Relaxed structures from a DFT study of interstitial H in amorphous In-Ga-Zn oxide (In:Ga:Zn = 10:1:1)

They can include metastable forms and reference structures, such as a clean host or a free molecule. Learned potentials proposed many of the starting structures, and made any amorphous part.

A periodic cell (Ga6HIn60O105Zn6, charge -1), relaxed in HSE06:
178
Lattice="13.3636 0 0 0 13.3636 0 0 0 13.3636" pbc="T T T"
O 0.476 1.836 0.025
In 6.309 9.996 0.129
In 4.279 3.294 0.207
O 3.462 8.145 0.209
In 10.677 3.605 0.333
O 0.916 6.131 0.556
In 8.16 6.499 0.686
O 2.231 12.97 0.809
O 11.143 1.602 0.913
O 4.259 5.532 0.913
O 1.383 9.699 0.989
O 12.562 4.146 1.054
Zn 8.223 12.655 1.113
In 7.688 3.345 1.208
O 4.48 10.675 1.226
O 6.718 8.232 1.296
O 2.583 3.05 1.356
O 10.125 9.773 1.464
In 2.661 6.827 1.578
In 12.777 9.332 1.557
O 7.322 11.049 1.683
O 4.634 0.196 1.804
O 7.88 1.195 1.754
O 5.681 2.951 1.842
O 10.053 12.792 1.906
In 12.945 2.196 1.966
O 7.199 5.216 2.022
In 2.705 1.124 2.264
O 9.604 3.327 2.284
O 12.232 7.588 2.37
In 13.095 5.673 2.531
In 2.704 10.118 2.494
Zn 5.219 4.76 2.576
In 8.261 9.305 2.605
O 12.602 10.957 2.742
In 9.862 1.282 2.825
O 8.86 7.251 2.777
Zn 5.445 7.959 2.812
In 6.118 1.084 2.874
In 5.532 11.261 2.941
O 3.554 8.228 3.027
In 10.595 11.237 3.079
O 0.816 1.053 3.184
O 1.628 6.338 3.315
O 0.534 3.792 3.405
Zn 10.725 7.306 3.527
O 3.583 11.524 3.737
O 11.674 2.158 3.771
O 11.445 5.534 3.784
O 5.572 6.258 3.812
O 6.351 9.428 3.839
In 7.694 6.01 4.006
O 6.562 12.634 3.96
O 1.44 9.592 4.123
O 4.132 3.902 4.183
O 9.343 10.066 4.218
O 3.393 1.117 4.336
In 10.471 3.864 4.261
In 2.22 4.597 4.327
O 8.461 4.244 4.712
In 13.308 10.959 4.654
O 6.127 1.681 4.835
O 11.21 12.206 4.847
O 9.206 1.183 4.882
In 0.192 2.244 4.86
Ga 3.021 12.77 4.942
In 2.479 7.982 4.963
H 10.209 7.673 5.06
Ga 4.503 2.464 5.302
O 1.249 12.382 5.451
O 3.063 6.041 5.725
In 7.674 2.676 5.808
In 5.143 5.668 5.826
Ga 9.866 13.004 5.805
O 6.91 6.933 5.925
In 6.26 8.975 5.878
O 12.245 9.675 5.855
In 10.158 9.322 6.034
In 6.381 12.656 5.98
O 1.37 3.705 6.08
O 11.256 3.75 6.246
O 4.11 8.851 6.243
O 0.894 7.401 6.315
O 5.838 3.727 6.364
O 4.12 12.505 6.404
O 8.369 12.172 6.488
O 13.358 1.405 6.779
Ga 12.873 8.348 6.949
O 8.232 8.992 6.915
O 3.713 2.223 6.987
O 6.074 10.746 7.016
In 11.235 2 7.268
In 1.612 5.668 7.339
O 10.673 0.073 7.429
O 9.024 5.412 7.422
O 11.207 7.574 7.391
In 0.727 12.706 7.402
O 8.787 2.361 7.529
In 11.171 5.478 7.501
In 3.915 10.583 7.505
O 6.323 0.66 7.553
In 1.647 2.503 7.85
O 4.986 5.73 7.902
In 8.031 7.099 7.919
O 10.304 10.332 8.052
In 8.099 10.778 8.078
O 1.878 10.909 8.135
In 4.296 0.463 8.155
O 13.148 5.098 8.221
In 4.749 3.685 8.278
O 2.139 0.442 8.482
O 2.648 4.25 8.718
O 13.107 8.955 8.665
In 8.012 0.822 8.812
O 2.361 6.935 8.923
In 8.67 3.953 8.951
In 4.493 7.341 9.033
O 6.496 7.8 9.099
O 12.961 12.545 9.106
O 11.705 2.28 9.232
In 10.956 12.058 9.183
O 3.798 9.304 9.348
O 4.174 12.032 9.259
In 11.138 8.791 9.403
O 8.925 12.386 9.419
O 10.676 4.843 9.504
In 1.611 8.892 9.455
O 6.409 3.474 9.569
O 4.185 1.977 9.684
O 9.204 7.966 9.743
O 0.847 2.512 9.901
O 7.029 10.511 9.888
In 12.625 4.1 10.027
In 2.14 11.989 10.035
Zn 13.079 0.865 10.143
O 8.864 2.24 10.223
O 8.137 5.532 10.161
O 6.785 0.276 10.427
In 2.409 5.461 10.531
In 5.031 10.695 10.621
Ga 10.576 2.047 10.714
O 11.758 7.224 10.801
In 7.432 8.519 10.821
O 4.466 6.063 10.882
In 9.917 6.247 10.945
O 1.064 10.394 10.945
O 11.025 10.429 10.869
In 2.568 1.934 11.015
O 11.294 0.382 11.084
In 5.806 1.872 11.071
In 6.419 4.988 11.07
O 1.412 0.169 11.287
In 7.855 11.982 11.265
O 0.486 5.12 11.416
O 1.697 7.802 11.374
O 11.355 3.36 11.737
O 5.525 8.958 11.794
Zn 12.726 10.707 11.775
O 3.353 11.251 11.846
O 2.789 3.823 11.982
In 13.281 7.107 12.19
O 6.873 6.629 12.32
O 8.229 9.854 12.277
O 4.162 1.293 12.398
O 6.073 3.446 12.446
O 5.976 11.781 12.366
In 2.326 9.531 12.517
O 9.012 12.778 12.731
In 4.924 7.066 12.755
O 9.653 7.242 12.798
In 10.188 9.277 12.784
O 12.351 9.002 12.913
Ga 0.847 0.039 13.083
O 12.772 12.227 13.061
O 8.867 4.482 13.233
In 10.96 13.229 13.154
In 1.061 3.968 13.282
In 4.184 12.608 13.335

A periodic cell (Ga6HIn60O105Zn6, charge -1), relaxed in r2SCAN:
178
Lattice="13.3636 0 0 0 13.3636 0 0 0 13.3636" pbc="T T T"
O 0.42 1.84 0.016
In 6.318 9.994 0.115
In 4.239 3.316 0.21
O 3.406 8.133 0.223
In 10.631 3.593 0.311
O 0.896 6.129 0.589
In 8.15 6.415 0.629
O 11.101 1.573 0.925
O 4.28 5.505 0.922
O 1.427 9.914 0.864
O 2.22 13.03 0.866
In 7.607 3.291 1.106
O 12.495 4.169 1.064
O 6.648 8.169 1.237
O 4.531 10.659 1.222
Zn 8.258 12.594 1.184
O 2.521 3.089 1.375
O 10.05 9.762 1.418
In 12.912 9.44 1.548
In 2.671 6.751 1.595
O 7.872 1.145 1.747
O 7.346 10.999 1.723
O 5.635 2.86 1.832
O 4.638 0.067 1.9
In 12.917 2.217 1.977
O 7.109 5.151 1.967
O 10.074 12.713 2.032
O 9.544 3.347 2.235
In 2.695 1.177 2.323
O 12.3 7.679 2.302
In 2.829 10.02 2.362
In 8.237 9.182 2.539
Zn 5.189 4.673 2.616
In 13.037 5.739 2.552
O 8.817 7.128 2.64
In 9.816 1.284 2.808
Zn 5.519 7.874 2.828
In 6.125 1.039 2.903
O 12.57 10.966 2.894
O 3.655 8.143 2.997
In 5.551 11.27 2.971
In 10.531 11.031 3.11
O 0.794 1.16 3.261
Zn 10.669 7.526 3.301
O 0.403 3.888 3.43
O 1.629 6.346 3.358
O 11.592 2.163 3.747
O 11.27 5.728 3.742
O 6.441 9.39 3.822
O 3.591 11.355 3.82
O 5.564 6.18 3.855
O 1.48 9.339 3.852
O 4.03 3.718 4.015
In 7.686 5.942 3.951
O 6.655 12.576 4.035
O 9.825 9.171 4.077
In 10.45 3.938 4.193
O 3.396 1.026 4.347
In 2.205 4.57 4.313
O 8.43 4.188 4.684
In 0.185 10.637 4.671
O 9.129 1.182 4.875
O 6.066 1.607 4.885
In 0.051 2.389 4.92
In 2.613 7.905 4.933
Ga 2.98 12.693 4.916
O 10.327 11.615 5.1
Ga 4.444 2.457 5.306
O 1.206 12.276 5.419
O 3.151 5.949 5.72
In 7.616 2.672 5.824
O 12.311 9.527 5.832
In 5.254 5.768 5.936
O 7.049 6.989 5.885
In 6.311 9.026 5.897
Ga 9.624 13.074 5.915
In 6.211 12.804 6.031
O 11.359 3.721 6.138
O 1.315 3.768 6.087
H 12.377 6.529 6.087
In 10.232 9.669 6.143
O 4.191 8.81 6.229
O 5.77 3.739 6.303
O 4.028 12.519 6.429
O 1.213 7.654 6.494
O 13.332 1.413 6.787
Ga 12.776 8.015 6.801
O 8.253 9.217 6.836
O 8.138 12.606 6.906
O 3.612 2.258 6.975
O 6.034 10.829 7.018
In 11.154 2.017 7.25
O 10.8 0.018 7.326
O 9.052 5.385 7.335
In 1.66 5.712 7.342
In 11.217 5.55 7.379
O 10.712 7.767 7.393
In 0.634 12.728 7.357
O 8.816 2.339 7.498
In 3.896 10.57 7.502
O 6.135 0.899 7.583
In 8.306 7.246 7.837
In 1.575 2.554 7.869
O 5.065 5.715 7.99
O 1.809 10.858 8.071
In 4.165 0.499 8.191
O 13.182 5.119 8.239
O 10.271 10.487 8.154
In 8.026 10.871 8.159
In 4.708 3.669 8.281
O 2.039 0.445 8.489
O 13.004 8.641 8.546
O 2.628 4.267 8.743
In 7.905 0.803 8.764
In 8.688 3.972 8.907
O 2.453 6.942 8.92
O 6.581 7.913 8.925
In 4.573 7.384 9.059
O 11.661 2.256 9.219
O 12.992 12.529 9.158
In 1.55 8.858 9.253
O 3.791 9.332 9.339
O 4.083 12.049 9.255
In 10.949 12.151 9.303
O 10.684 4.89 9.425
In 11.101 8.83 9.375
O 8.925 12.459 9.538
O 6.39 3.447 9.563
O 4.112 2.006 9.722
O 9.186 8.015 9.806
O 0.798 2.529 9.934
O 6.974 10.562 9.934
In 12.589 4.117 10.013
In 2.03 11.983 9.995
O 8.135 5.543 10.12
Zn 13.071 0.885 10.157
O 8.811 2.228 10.192
O 6.688 0.237 10.407
In 2.39 5.542 10.567
In 4.974 10.752 10.633
Ga 10.521 2.022 10.698
O 11.721 7.269 10.822
In 7.376 8.521 10.786
O 1.018 10.31 10.835
O 4.49 6.096 10.91
In 9.911 6.239 10.94
O 11.023 10.439 10.919
In 6.413 4.987 11.038
O 11.283 0.362 11.088
In 5.777 1.878 11.07
In 2.515 1.957 11.066
O 1.376 0.166 11.314
O 1.672 7.724 11.317
In 7.829 12.018 11.32
O 0.432 5.116 11.444
O 11.3 3.351 11.709
O 5.466 8.97 11.777
Zn 12.752 10.683 11.783
O 3.286 11.277 11.853
O 2.77 3.865 12
In 13.243 7.107 12.208
O 6.895 6.662 12.257
O 8.203 9.849 12.28
O 4.135 1.311 12.444
In 2.321 9.469 12.394
O 5.947 11.804 12.402
O 6.083 3.452 12.472
In 10.196 9.251 12.727
In 4.952 7.086 12.81
O 9.696 7.203 12.825
O 9.004 12.793 12.798
O 12.376 9.027 12.935
Ga 0.837 0.041 13.114
O 8.812 4.449 13.144
O 12.786 12.186 13.098
In 10.969 13.188 13.181
In 1.003 3.988 13.282
In 4.152 12.617 13.361

A periodic cell (Ga6HIn60O105Zn6, charge -1), relaxed in HSE06:
178
Lattice="13.3636 0 0 0 13.3636 0 0 0 13.3636" pbc="T T T"
O 0.414 1.849 0.014
In 6.336 9.996 0.121
In 4.248 3.302 0.197
O 3.401 8.123 0.214
In 10.64 3.58 0.314
O 0.898 6.118 0.566
In 8.136 6.402 0.631
O 2.225 13.037 0.83
O 11.101 1.568 0.923
O 4.27 5.507 0.916
O 1.438 9.896 0.898
O 12.502 4.158 1.056
In 7.643 3.285 1.188
O 4.549 10.658 1.235
Zn 8.286 12.588 1.2
O 2.538 3.061 1.34
O 6.669 8.184 1.252
O 10.035 9.753 1.43
In 2.667 6.744 1.58
In 12.923 9.416 1.556
O 7.354 10.993 1.739
O 7.875 1.136 1.786
O 5.655 2.865 1.82
O 4.625 0.111 1.864
In 12.913 2.217 1.97
O 7.121 5.152 1.988
O 10.087 12.71 2.063
In 2.696 1.166 2.298
O 9.57 3.315 2.269
O 12.317 7.663 2.304
In 2.849 10.008 2.376
In 13.043 5.72 2.545
In 8.242 9.169 2.545
Zn 5.181 4.674 2.606
O 8.81 7.122 2.655
In 9.833 1.269 2.831
Zn 5.515 7.87 2.827
In 6.109 1.032 2.898
O 12.565 10.922 2.906
O 3.647 8.129 2.995
In 5.568 11.237 2.98
In 10.535 11.02 3.117
O 0.798 1.144 3.222
O 1.627 6.327 3.328
Zn 10.674 7.51 3.291
O 0.421 3.869 3.421
O 11.281 5.702 3.71
O 11.616 2.16 3.761
O 6.447 9.384 3.833
O 3.602 11.37 3.794
O 5.575 6.174 3.859
O 1.509 9.355 3.881
O 4.011 3.729 4.018
In 7.683 5.944 3.959
O 9.833 9.167 4.084
O 6.589 12.585 4.05
In 10.467 3.932 4.207
O 3.385 1.021 4.334
In 2.194 4.58 4.32
O 8.45 4.215 4.701
In 0.191 10.63 4.672
O 9.13 1.182 4.873
O 6.07 1.639 4.862
In 0.102 2.34 4.886
In 2.603 7.909 4.943
Ga 2.99 12.685 4.91
O 10.303 11.611 5.099
Ga 4.439 2.458 5.29
O 1.218 12.255 5.429
O 3.134 5.962 5.713
In 7.612 2.69 5.801
In 5.235 5.768 5.924
O 7.014 7 5.899
In 6.298 9.027 5.898
O 12.321 9.567 5.862
Ga 9.606 13.074 5.912
In 6.202 12.781 6.047
O 1.317 3.743 6.071
H 12.341 6.51 6.1
In 10.233 9.677 6.148
O 11.3 3.733 6.168
O 4.174 8.836 6.215
O 5.763 3.752 6.295
O 4.023 12.502 6.431
O 1.166 7.616 6.463
O 13.342 1.401 6.76
Ga 12.759 8.046 6.836
O 8.246 9.211 6.851
O 8.126 12.583 6.894
O 3.624 2.253 6.966
O 6.026 10.81 7.025
In 11.181 2.02 7.239
O 10.756 0.053 7.327
In 1.65 5.721 7.345
O 9.061 5.445 7.374
In 11.225 5.564 7.38
O 10.77 7.821 7.398
In 0.663 12.714 7.362
O 8.764 2.365 7.49
In 3.893 10.564 7.515
O 6.126 0.855 7.591
In 1.586 2.55 7.848
In 8.266 7.266 7.847
O 5.015 5.728 7.966
O 1.827 10.869 8.105
In 4.16 0.491 8.185
O 13.192 5.116 8.236
O 10.252 10.501 8.156
In 8.024 10.877 8.161
In 4.707 3.675 8.26
O 2.046 0.445 8.479
O 13.022 8.665 8.581
O 2.631 4.266 8.718
In 7.903 0.824 8.761
In 8.707 3.99 8.896
O 2.431 6.941 8.94
O 6.571 7.864 8.988
In 4.557 7.37 9.073
O 12.956 12.546 9.114
O 11.672 2.279 9.203
In 1.549 8.862 9.313
O 3.799 9.32 9.34
O 4.098 12.047 9.27
In 10.93 12.164 9.281
O 10.706 4.91 9.419
In 11.102 8.849 9.379
O 8.913 12.474 9.531
O 6.36 3.472 9.552
O 4.103 2.001 9.7
O 9.183 8.01 9.791
O 0.811 2.53 9.906
O 6.985 10.565 9.938
In 12.601 4.122 9.998
In 2.063 11.982 10.011
Zn 13.074 0.886 10.125
O 8.832 2.248 10.154
O 8.163 5.491 10.181
O 6.723 0.283 10.429
In 2.393 5.501 10.541
In 4.985 10.734 10.637
Ga 10.532 2.049 10.677
O 11.714 7.295 10.849
In 7.39 8.529 10.801
O 4.471 6.091 10.905
In 9.922 6.258 10.921
O 1.028 10.347 10.861
O 11.019 10.431 10.916
In 5.754 1.896 11.047
In 2.518 1.955 11.044
In 6.407 4.986 11.038
O 11.274 0.386 11.07
O 1.382 0.172 11.294
O 1.66 7.773 11.331
In 7.825 12.041 11.316
O 0.447 5.125 11.421
O 11.295 3.368 11.705
O 5.487 8.97 11.791
Zn 12.738 10.688 11.789
O 3.31 11.262 11.861
O 2.756 3.849 11.986
In 13.255 7.11 12.195
O 6.865 6.64 12.279
O 8.212 9.837 12.283
O 4.13 1.303 12.413
O 6.04 3.456 12.434
In 2.316 9.489 12.423
O 5.956 11.796 12.399
In 10.193 9.235 12.747
In 4.93 7.082 12.788
O 9.662 7.197 12.813
O 9.023 12.752 12.804
O 12.37 9.03 12.954
Ga 0.838 0.057 13.095
O 12.777 12.219 13.078
O 8.813 4.415 13.213
In 10.97 13.213 13.15
In 1.01 3.983 13.273
In 4.161 12.623 13.351

A periodic cell (Ga6HIn60O105Zn6, charge -1), relaxed in r2SCAN:
178
Lattice="13.3636 0 0 0 13.3636 0 0 0 13.3636" pbc="T T T"
O 0.456 1.89 0.042
In 4.177 12.615 0.028
In 10.937 12.921 0.023
In 4.218 3.312 0.188
In 6.354 10.007 0.223
In 10.639 3.568 0.308
O 3.391 8.173 0.29
In 8.163 6.542 0.484
O 0.902 6.114 0.586
O 10.829 10.648 0.713
In 7.526 3.259 0.757
O 2.253 13.07 0.85
O 4.248 5.53 0.904
O 11.075 1.557 0.974
O 1.373 9.882 1.024
O 12.476 4.188 1.086
Zn 8.155 12.7 1.15
O 6.728 8.186 1.348
O 4.504 10.646 1.278
O 2.545 3.129 1.431
In 12.706 9.591 1.418
O 7.013 5.114 1.553
In 2.655 6.768 1.615
O 7.854 1.301 1.666
O 7.304 11.106 1.742
O 5.594 2.892 1.798
O 4.642 0.099 1.919
In 12.891 2.212 1.98
O 9.923 12.828 2.112
In 2.701 1.183 2.307
O 9.498 3.547 2.298
O 12.193 7.757 2.269
O 8.973 6.951 2.42
Zn 5.183 4.699 2.549
In 13.03 5.798 2.512
In 2.85 9.969 2.461
In 9.764 1.407 2.819
In 6.144 1.084 2.867
Zn 5.585 7.777 2.904
In 8.265 9.055 2.878
In 10.26 10.97 2.897
O 12.358 10.952 2.968
In 5.567 11.288 2.999
O 3.706 8.057 3.1
O 0.782 1.087 3.209
In 8.036 5.346 3.33
O 1.59 6.352 3.349
O 0.414 3.836 3.431
Zn 10.706 7.432 3.447
O 11.606 2.139 3.803
O 5.991 6.044 3.827
O 3.616 11.4 3.844
O 11.462 5.712 3.925
O 6.377 9.363 3.949
O 1.56 9.42 4.049
O 6.654 12.621 4.056
O 4.125 3.895 4.162
In 10.625 3.926 4.338
In 2.179 4.574 4.295
O 3.343 1.102 4.368
O 9.473 8.324 4.609
In 0.117 10.718 4.615
O 6.073 1.656 4.827
O 8.577 4.139 4.842
O 9.118 1.105 4.89
In 0.159 2.266 4.889
Ga 2.982 12.728 4.929
In 2.567 7.889 5.01
O 10 11.353 5.002
Ga 4.457 2.447 5.314
O 1.207 12.316 5.411
H 7.595 6.972 5.576
O 3.139 5.973 5.712
In 5.23 5.567 5.766
Ga 9.606 12.92 5.844
In 7.656 2.571 5.859
O 12.307 9.703 5.931
In 6.246 9.086 6.021
In 6.233 12.785 6.046
O 1.338 3.73 6.084
In 10.168 9.517 6.149
O 6.846 7.004 6.192
O 11.355 3.688 6.298
O 0.883 7.324 6.259
O 5.847 3.66 6.373
O 4.132 8.78 6.41
O 4.041 12.547 6.437
O 13.352 1.379 6.784
Ga 12.875 8.274 6.928
O 3.625 2.264 6.982
O 8.182 9.085 7.041
O 8.154 12.569 6.957
O 6.018 10.862 7.098
O 10.873 13.228 7.188
In 11.175 1.884 7.264
In 1.591 5.622 7.332
O 11.159 7.572 7.307
O 9.022 5.411 7.42
In 0.655 12.683 7.372
O 8.866 2.278 7.54
In 11.164 5.454 7.513
O 6.169 0.911 7.555
In 3.879 10.618 7.57
In 1.579 2.507 7.874
O 5.038 5.707 7.875
In 8.106 7.11 8.12
O 10.299 10.357 8.145
O 1.83 10.888 8.107
In 4.199 0.502 8.198
In 8.066 10.823 8.223
In 4.712 3.677 8.274
O 13.125 5.072 8.267
O 2.071 0.437 8.486
O 13.119 8.861 8.646
In 7.938 0.727 8.757
O 2.612 4.257 8.751
O 2.366 6.95 8.844
In 4.476 7.38 8.904
In 8.672 3.884 8.964
O 6.465 7.856 9.138
O 13.019 12.505 9.171
O 11.619 2.124 9.252
O 4.108 12.065 9.302
In 10.993 12.062 9.284
In 11.165 8.75 9.386
In 1.626 8.883 9.436
O 3.791 9.333 9.4
O 10.632 4.761 9.517
O 6.406 3.458 9.556
O 8.971 12.395 9.555
O 4.135 2.027 9.709
O 9.2 8.014 9.814
O 0.784 2.498 9.918
O 8.101 5.579 10.047
O 6.973 10.555 9.983
In 2.056 12.013 10.03
In 12.56 4.009 10.056
Zn 13.042 0.834 10.221
O 8.797 2.147 10.25
O 6.671 0.194 10.364
In 2.366 5.541 10.543
O 11.758 7.138 10.709
In 4.977 10.753 10.705
Ga 10.507 1.859 10.777
O 11.104 10.404 10.837
O 4.441 6.104 10.865
In 7.375 8.563 10.884
O 1.068 10.355 10.918
In 5.805 1.859 11.036
In 2.53 1.984 11.044
In 6.353 5.052 10.958
In 9.906 6.187 10.953
O 11.291 0.218 11.155
O 1.409 0.209 11.313
O 1.75 7.715 11.348
O 0.432 5.082 11.434
In 7.837 12.033 11.362
O 11.352 3.2 11.736
Zn 12.772 10.74 11.799
O 5.474 9.016 11.897
O 3.29 11.292 11.909
O 2.77 3.87 12.002
O 6.842 6.707 12.2
In 13.271 7.07 12.157
O 8.231 9.898 12.326
O 4.17 1.338 12.43
O 6.1 3.47 12.412
O 5.956 11.817 12.443
In 2.264 9.53 12.534
In 10.271 9.338 12.577
O 9.708 7.328 12.71
In 4.872 7.116 12.758
O 12.518 8.931 12.785
O 8.946 12.97 12.794
O 8.915 4.51 12.992
Ga 0.87 0.1 13.11
O 12.893 12.223 13.093
In 1.011 3.999 13.313

A periodic cell (Ga6HIn60O105Zn6, charge -1), relaxed in HSE06:
178
Lattice="13.3636 0 0 0 13.3636 0 0 0 13.3636" pbc="T T T"
O 0.464 1.893 0.034
In 4.18 12.603 0.019
In 10.943 12.9 0.016
In 4.228 3.289 0.179
In 6.368 10.017 0.231
In 10.656 3.522 0.314
O 3.379 8.153 0.276
In 8.181 6.514 0.506
O 0.906 6.095 0.573
O 10.863 10.653 0.674
In 7.532 3.261 0.813
O 2.261 13.077 0.816
O 4.246 5.532 0.912
O 11.111 1.518 0.966
O 1.362 9.867 1.03
O 12.491 4.162 1.083
Zn 8.159 12.732 1.125
O 4.492 10.639 1.277
O 2.56 3.098 1.398
O 6.755 8.212 1.372
In 12.695 9.562 1.423
O 7.035 5.11 1.616
In 2.652 6.761 1.606
O 7.845 1.306 1.689
O 7.238 11.19 1.712
O 5.592 2.898 1.796
O 4.637 0.129 1.883
In 12.903 2.197 1.974
O 9.928 12.817 2.098
In 2.708 1.171 2.289
O 9.562 3.474 2.307
O 12.195 7.739 2.278
O 8.973 6.947 2.437
In 13.036 5.782 2.496
In 2.837 9.973 2.46
Zn 5.169 4.698 2.557
In 9.787 1.379 2.82
In 6.128 1.083 2.866
Zn 5.574 7.819 2.904
In 8.303 9.046 2.906
In 10.236 10.958 2.881
O 12.333 10.908 2.974
In 5.557 11.29 2.99
O 3.685 8.068 3.088
O 0.8 1.081 3.191
O 1.586 6.341 3.324
O 0.445 3.82 3.428
In 7.981 5.434 3.404
Zn 10.717 7.407 3.48
O 11.635 2.127 3.81
O 3.6 11.422 3.804
O 11.484 5.677 3.902
O 5.957 6.074 3.852
O 6.395 9.382 3.953
O 1.558 9.435 4.055
O 6.561 12.644 4.085
O 4.099 3.909 4.171
In 10.624 3.909 4.299
In 2.167 4.598 4.316
O 3.353 1.091 4.358
In 0.097 10.705 4.612
O 9.469 8.258 4.669
O 6.087 1.73 4.792
O 8.585 4.165 4.817
O 9.117 1.107 4.875
In 0.186 2.254 4.866
Ga 2.978 12.72 4.922
In 2.566 7.914 5.012
O 10.008 11.365 5.007
Ga 4.456 2.456 5.303
O 1.201 12.288 5.416
H 7.578 7.021 5.619
O 3.128 6 5.707
In 7.661 2.607 5.832
In 5.205 5.583 5.784
Ga 9.594 12.929 5.843
O 12.299 9.684 5.926
In 6.229 9.11 6.011
O 1.338 3.738 6.088
In 10.16 9.53 6.136
In 6.216 12.761 6.074
O 6.815 7.037 6.214
O 11.29 3.705 6.292
O 0.902 7.34 6.281
O 4.115 8.846 6.345
O 5.848 3.688 6.378
O 4.021 12.53 6.439
O 0.002 1.386 6.757
Ga 12.877 8.274 6.937
O 3.637 2.269 6.975
O 8.142 12.559 6.95
O 8.164 9.1 7.053
O 6.005 10.856 7.113
In 11.19 1.904 7.247
O 10.83 13.275 7.195
In 1.593 5.634 7.347
O 11.18 7.558 7.333
In 0.682 12.684 7.369
O 8.816 2.305 7.528
O 9.007 5.444 7.465
In 11.157 5.452 7.518
O 6.148 0.877 7.561
In 3.87 10.612 7.576
In 1.588 2.511 7.857
O 4.986 5.718 7.874
In 8.107 7.148 8.125
O 10.299 10.356 8.137
O 1.842 10.898 8.134
In 4.186 0.495 8.192
In 8.066 10.83 8.227
In 4.716 3.681 8.269
O 13.124 5.068 8.255
O 2.073 0.446 8.47
In 7.938 0.737 8.741
O 2.614 4.253 8.744
O 13.134 8.863 8.65
O 2.369 6.936 8.879
In 8.678 3.897 8.969
In 4.484 7.345 8.987
O 12.994 12.511 9.12
O 11.635 2.154 9.226
O 6.476 7.787 9.21
O 4.112 12.058 9.312
In 10.98 12.066 9.282
In 11.176 8.758 9.377
O 3.801 9.309 9.389
O 10.649 4.775 9.515
In 1.629 8.873 9.456
O 8.957 12.392 9.539
O 6.376 3.485 9.578
O 4.132 2.018 9.694
O 9.205 8.018 9.809
O 0.796 2.498 9.899
In 12.57 4.01 10.044
O 6.977 10.543 9.984
In 2.077 11.997 10.041
O 8.13 5.537 10.122
Zn 13.049 0.828 10.18
O 8.822 2.152 10.206
O 6.704 0.234 10.373
In 2.371 5.508 10.542
Ga 10.523 1.866 10.746
O 11.764 7.16 10.717
In 4.981 10.729 10.705
O 11.106 10.389 10.83
O 4.441 6.085 10.894
In 9.925 6.217 10.928
In 7.39 8.561 10.911
O 1.076 10.356 10.924
In 5.791 1.871 11.026
In 2.534 1.981 11.023
In 6.373 5.041 11.005
O 11.288 0.219 11.101
O 1.425 0.208 11.287
In 7.826 12.044 11.348
O 0.443 5.081 11.421
O 1.746 7.732 11.357
O 11.344 3.199 11.728
Zn 12.77 10.722 11.809
O 5.495 9.008 11.912
O 3.3 11.264 11.909
O 2.768 3.853 11.996
In 13.285 7.066 12.146
O 6.832 6.686 12.251
O 8.237 9.9 12.325
O 4.171 1.338 12.404
O 6.11 3.452 12.428
O 5.946 11.806 12.416
In 2.256 9.529 12.547
In 10.271 9.336 12.575
O 9.678 7.333 12.694
In 4.873 7.115 12.769
O 12.521 8.906 12.795
O 8.966 12.95 12.769
Ga 0.877 0.111 13.084
O 8.919 4.471 13.076
O 12.894 12.249 13.054
In 1.022 3.986 13.31
